Crystal record: LaMnAl4 (Pmma)

This crystal was derived from LaFeAl4 (Pmma; itself a constructed crystal) by replacing Fe by Mn.

Method
r2SCAN: meta-GGA DFT (VASP), gave the structure
PBEsol: plane-wave DFT (VASP), relaxed for itself
PET-OMat-S: machine-learned potential, relaxed for itself

Computing times, on virtual CPUs of a shared Intel Xeon server
Method | k-points | One run
r2SCAN (VASP) | 4×7×4 | not given
r2SCAN (GPAW) | 4×7×4 | 12 min on 8 CPUs
PBEsol (VASP) | 4×7×4 | not given
PET-OMat-S | n/a | under 1 s on 1 CPU
PBEsol+DMFT (w2dynamics) | 8×6×4 | not given
One run is the wall time to compute the 12-atom cell from scratch, at fixed geometry with those k-points, plus any analysis of its bands, orbitals and charges, which differs between methods. DMFT's k-points and times are for primitive cells, which can have fewer atoms, and one run covers its bands and all the iterations of its loop.

r2SCAN tends to overstate a metal's moments. The formation energy's elemental references include antiferromagnetic fcc Mn. The density of states is a broadened average over interpolated bands, and can be 20% or more from the value at the Fermi level itself. The spins were started parallel, and another order may lie lower.

Structure
The crystal is orthorhombic (Pmma). Its primitive cell in extended XYZ format, in Å:
12
Lattice="7.7882 0 0 0 4.1158 0 0 0 7.0384" pbc="T T T"
Al 0 0 0
Al 3.894 0 0
Al 1.947 2.058 0.275
Al 5.841 2.058 6.764
Al 0.507 2.058 4.968
Al 7.281 2.058 2.07
Al 3.387 2.058 4.968
Al 4.402 2.058 2.07
Mn 1.947 0 5.649
Mn 5.841 0 1.39
La 1.947 0 2.675
La 5.841 0 4.363

Properties
Property | r2SCAN | PBEsol | PET-OMat-S
Formation energy (eV/atom) | −0.376 | −0.360 | −0.379
Spin moment per atom (μB) | 0.31 | 0.26 | n/a
Volume per atom (Å³) | 18.80 | 18.30 | 18.89
Bulk modulus (GPa) | n/a | n/a | 76
Density of states within 0.4 eV of E_F (states/eV per atom) | 0.39 | 0.56 | n/a

It has no band gap in r2SCAN, and the states at the Fermi level are mainly Mn d. Dynamical mean-field theory (PBEsol+DMFT in w2dynamics; U = 6 eV and J = 0.76 eV on Mn d; no 4f states) describes the paramagnet at 600 K. Such results depend on U and J. The paramagnet is a metal whose quasiparticles are damped, so its mass enhancement is rough. It has a mass enhancement of 3.1 and unscreened d moments of up to 1.6 μB.

Stability
At 0 K, PET-OMat-S finds no imaginary vibration in a supercell of 24 atoms.